Relaxed structures: Fm-3m NaCl(100) on P21/c TaON(111)

6 cells of NaCl(100) on 2 of TaON(111), with [011] along [10-1]; the film is strained by +2.3% and −1.8% in the plane and +0.1% along its normal. The learned potential PET-MAD placed the film on the substrate, for up to three pairs of terminations. DFT then relaxed up to 6 Å on each side of the interface, with the rest of the substrate held and the rest of the film rigid, and the same atoms of each slab alone.

The interface (42 Cl, 56 N, 42 Na, 56 O and 56 Ta atoms), relaxed in r2SCAN+rVV10:
252
Lattice="4.0817 6.5724 0 -10.044 6.5724 0 0 0 51.2" pbc="T T F"
O -1.153 1.252 6.863
O -4.134 7.824 6.863
N -7.026 8.486 7.064
N 0.037 8.486 7.064
O -9.031 6.114 7.191
O -1.968 6.114 7.191
N -5.738 5.186 7.285
N 1.325 5.186 7.285
Ta -3.998 6.147 7.813
Ta 3.065 6.147 7.813
Ta -7.304 6.607 7.778
Ta -0.241 6.607 7.778
Ta -2.244 2.42 8.041
Ta 1.749 3.251 8.015
Ta -5.225 8.993 8.041
Ta -1.232 9.823 8.015
O -0.311 3.184 8.428
N -3.519 4.091 8.356
O -3.292 9.756 8.428
N -6.5 10.664 8.356
N -5.484 7.248 8.902
N 1.579 7.248 8.902
O -8.288 7.982 9.087
O -1.226 7.982 9.087
O -7.597 5.623 9.524
O -0.534 5.623 9.524
N -3.35 6.269 9.745
N 3.713 6.269 9.745
O -5.471 3.898 9.966
O 1.592 3.898 9.966
N -2.194 2.898 10.136
N -5.176 9.471 10.136
Ta -0.428 3.874 10.504
Ta -3.572 4.359 10.485
Ta -3.41 10.447 10.504
Ta -6.553 10.932 10.485
Ta -8.65 6.983 10.791
Ta -1.587 6.983 10.791
Ta -4.776 7.443 10.795
Ta 2.287 7.443 10.795
N -0.013 1.858 11.138
N -2.994 8.431 11.138
O -6.759 7.419 11.32
O 0.303 7.419 11.32
N -1.863 5.051 11.546
N -4.844 11.623 11.546
O -4.64 5.738 11.803
O 2.423 5.738 11.803
O -4.044 3.359 12.234
O -7.025 9.931 12.234
N 0.247 4.057 12.473
N -2.734 10.629 12.473
O -1.926 1.705 12.739
O -4.907 8.277 12.739
N -8.681 7.259 12.895
N -1.618 7.259 12.895
Ta -0.031 2.146 13.24
Ta -3.013 8.719 13.24
Ta -6.886 8.227 13.288
Ta 0.177 8.227 13.288
Ta -5.075 4.742 13.533
Ta 1.988 4.742 13.533
Ta -1.202 5.234 13.485
Ta -4.183 11.806 13.485
N -6.47 6.202 13.879
N 0.593 6.202 13.879
O -3.181 5.183 14.034
O -6.162 11.756 14.034
N 1.71 2.832 14.3
N -1.272 9.404 14.3
O -1.063 3.529 14.539
O -4.044 10.102 14.539
O -0.46 1.133 14.975
O -3.441 7.705 14.975
N -6.213 8.403 15.214
N 0.85 8.403 15.214
O -8.386 6.051 15.48
O -1.323 6.051 15.48
N -5.097 5.033 15.636
N 1.966 5.033 15.636
Ta -3.302 6.001 16.029
Ta -6.491 6.493 15.981
Ta 0.572 6.493 15.981
Ta -6.283 12.574 16.029
Ta -7.662 9.58 16.226
Ta -0.599 9.58 16.226
Ta -1.491 2.516 16.274
Ta -4.472 9.089 16.274
N -2.885 3.976 16.619
N -5.866 10.548 16.619
O 0.403 2.958 16.775
O -2.578 9.53 16.775
N -4.75 7.178 17.041
N 2.313 7.178 17.041
O -7.523 7.876 17.28
O -0.46 7.876 17.28
O -6.919 5.479 17.716
O 0.143 5.479 17.716
N -2.629 6.177 17.956
N -5.61 12.75 17.956
O -4.802 3.826 18.221
O 2.261 3.826 18.221
N -1.513 2.807 18.377
N -4.494 9.38 18.377
Ta -2.907 4.267 18.722
Ta -5.888 10.839 18.722
Ta 0.282 3.775 18.77
Ta -2.699 10.348 18.77
Ta -1.096 0.782 18.967
Ta -7.951 6.863 19.015
Ta -0.888 6.863 19.015
Ta -4.077 7.354 18.967
N 0.699 1.75 19.361
N -2.282 8.322 19.361
O -6.056 7.304 19.516
O 1.007 7.304 19.516
N -1.166 4.952 19.782
N -4.147 11.525 19.782
O -3.939 5.65 20.021
O 3.124 5.65 20.021
O -3.341 3.254 20.436
O -6.319 9.858 20.468
N 0.951 3.96 20.718
N -2.032 10.541 20.685
O -4.212 8.174 20.918
O -1.212 1.587 20.96
N -0.899 7.132 21.108
N -7.983 7.161 21.123
Ta -2.309 8.594 21.433
Ta 0.668 2.037 21.486
Ta -6.196 8.148 21.46
Ta 0.879 8.127 21.466
Ta -4.425 4.636 21.724
Ta -0.485 5.131 21.736
Ta -7.569 5.151 21.733
Ta 2.685 4.655 21.813
N -5.784 6.119 22.071
O -2.498 5.07 22.243
N 1.299 6.101 22.156
O -5.477 11.696 22.335
N -0.56 9.287 22.474
N -7.612 9.326 22.552
O -3.368 9.966 22.682
O -0.379 3.397 22.757
O -2.713 7.569 23.082
O 0.29 1.017 23.227
N -5.492 8.32 23.336
N -2.519 1.777 23.367
N -4.486 4.899 23.823
O -7.643 5.865 23.812
O -0.628 5.868 23.82
N 2.648 4.928 23.991
Ta -5.739 6.536 24.15
Ta -2.672 5.768 24.169
Ta 1.297 6.59 24.233
Ta -4.019 2.894 24.395
Ta -3.67 8.952 24.402
Ta -5.617 12.426 24.35
Ta -0.74 2.443 24.514
Ta -6.888 9.436 24.488
N -2.268 3.876 24.948
N -5.11 10.325 24.908
O -1.943 9.453 24.972
O 0.995 2.86 25.134
N -3.928 7.034 25.142
N 3.015 7.143 25.232
O -6.688 7.761 25.443
O 0.194 7.831 25.415
Cl -8.773 6.274 26.751
Cl -5.165 4.588 27.523
Cl 0.205 5.533 27.531
Na -5.666 7.331 27.518
Na 0.841 2.87 27.552
Na 2.777 6.271 27.615
Na -0.403 8.271 27.636
Cl -6.644 10.001 27.641
Na -3.801 10.458 27.584
Na -2.487 5.048 27.683
Cl -1.775 2.382 27.824
Cl -3.047 7.9 27.922
Na -5.182 4.518 30.346
Cl 0.874 2.839 30.418
Na 0.206 5.606 30.37
Cl 2.92 6.166 30.4
Cl -5.891 7.265 30.362
Na -6.507 10.004 30.407
Cl -3.829 10.62 30.395
Na -1.833 2.355 30.495
Cl -2.491 5.086 30.465
Na -8.546 6.72 30.52
Na -3.145 7.829 30.526
Cl -0.421 8.356 30.46
Cl -1.84 2.339 33.22
Na 0.855 2.887 33.22
Cl -5.188 4.53 33.22
Na -2.493 5.078 33.22
Cl 0.201 5.625 33.22
Na 2.895 6.173 33.22
Cl -8.536 6.721 33.22
Na -5.841 7.269 33.22
Cl -3.147 7.816 33.22
Na -0.453 8.364 33.22
Cl -6.495 10.007 33.22
Na -3.801 10.555 33.22
Na -1.84 2.339 36
Cl 0.855 2.887 36
Na -5.188 4.53 36
Cl -2.493 5.078 36
Na 0.201 5.625 36
Cl 2.895 6.173 36
Na -8.536 6.721 36
Cl -5.841 7.269 36
Na -3.147 7.816 36
Cl -0.453 8.364 36
Na -6.495 10.007 36
Cl -3.801 10.555 36
Cl -1.84 2.339 38.78
Na 0.855 2.887 38.78
Cl -5.188 4.53 38.78
Na -2.493 5.078 38.78
Cl 0.201 5.625 38.78
Na 2.895 6.173 38.78
Cl -8.536 6.721 38.78
Na -5.841 7.269 38.78
Cl -3.147 7.816 38.78
Na -0.453 8.364 38.78
Cl -6.495 10.007 38.78
Na -3.801 10.555 38.78
Cl 0.858 2.889 41.546
Cl -2.49 5.08 41.546
Cl 2.899 6.175 41.546
Cl -5.838 7.27 41.546
Cl -0.449 8.366 41.546
Cl -3.797 10.556 41.546
Na -1.829 2.347 41.577
Na -5.177 4.538 41.577
Na 0.212 5.633 41.577
Na -8.525 6.729 41.577
Na -3.136 7.824 41.577
Na -6.484 10.015 41.577
Na 0.857 2.89 44.284
Na -2.491 5.081 44.284
Na 2.898 6.177 44.284
Na -5.839 7.272 44.284
Na -0.45 8.367 44.284
Na -3.798 10.558 44.284
Cl -1.837 2.341 44.389
Cl -5.185 4.531 44.389
Cl 0.203 5.627 44.389
Cl -8.533 6.722 44.389
Cl -3.145 7.818 44.389
Cl -6.493 10.008 44.389

The strained slab of Fm-3m NaCl(100) alone (42 Cl and 42 Na atoms), relaxed in r2SCAN+rVV10:
84
Lattice="4.0817 6.5724 0 -10.044 6.5724 0 0 0 30.24" pbc="T T F"
Cl -1.845 2.345 6.734
Cl -5.193 4.535 6.735
Cl 0.195 5.632 6.735
Cl -8.54 6.727 6.746
Cl -3.151 7.821 6.737
Cl -6.5 10.015 6.734
Na 0.858 2.89 6.838
Na -2.5 5.082 6.844
Na 2.885 6.189 6.847
Na -5.849 7.275 6.84
Na -0.456 8.368 6.84
Na -3.805 10.56 6.843
Na -1.843 2.346 9.539
Na -5.191 4.535 9.531
Na 0.198 5.63 9.535
Na -8.539 6.725 9.543
Na -3.151 7.824 9.538
Na -6.498 10.01 9.532
Cl 0.85 2.892 9.57
Cl -2.498 5.083 9.573
Cl 2.89 6.178 9.574
Cl -5.846 7.274 9.571
Cl -0.457 8.369 9.571
Cl -3.805 10.56 9.573
Cl -1.846 2.343 12.337
Na 0.849 2.89 12.337
Cl -5.194 4.534 12.337
Na -2.499 5.081 12.337
Cl 0.195 5.629 12.337
Na 2.89 6.177 12.337
Cl -8.542 6.724 12.337
Na -5.847 7.272 12.337
Cl -3.153 7.82 12.337
Na -0.458 8.368 12.337
Cl -6.501 10.011 12.337
Na -3.806 10.558 12.337
Na -1.846 2.343 15.117
Cl 0.849 2.89 15.117
Na -5.194 4.534 15.117
Cl -2.499 5.081 15.117
Na 0.195 5.629 15.117
Cl 2.89 6.177 15.117
Na -8.542 6.724 15.117
Cl -5.847 7.272 15.117
Na -3.153 7.82 15.117
Cl -0.458 8.368 15.117
Na -6.501 10.011 15.117
Cl -3.806 10.558 15.117
Cl -1.846 2.343 17.897
Na 0.849 2.89 17.897
Cl -5.194 4.534 17.897
Na -2.499 5.081 17.897
Cl 0.195 5.629 17.897
Na 2.89 6.177 17.897
Cl -8.542 6.724 17.897
Na -5.847 7.272 17.897
Cl -3.153 7.82 17.897
Na -0.458 8.368 17.897
Cl -6.501 10.011 17.897
Na -3.806 10.558 17.897
Na -1.835 2.351 20.694
Cl 0.852 2.892 20.663
Na -5.183 4.542 20.694
Cl -2.496 5.083 20.663
Na 0.206 5.637 20.694
Cl 2.893 6.178 20.663
Na -8.531 6.732 20.694
Cl -5.844 7.274 20.663
Na -3.142 7.828 20.694
Cl -0.455 8.369 20.663
Na -6.49 10.018 20.694
Cl -3.803 10.56 20.663
Na 0.852 2.894 23.4
Na -2.496 5.085 23.4
Na 2.892 6.18 23.4
Na -5.844 7.276 23.4
Na -0.456 8.371 23.4
Na -3.804 10.562 23.4
Cl -1.843 2.344 23.506
Cl -5.191 4.535 23.506
Cl 0.198 5.63 23.506
Cl -8.539 6.726 23.506
Cl -3.15 7.821 23.506
Cl -6.498 10.012 23.506
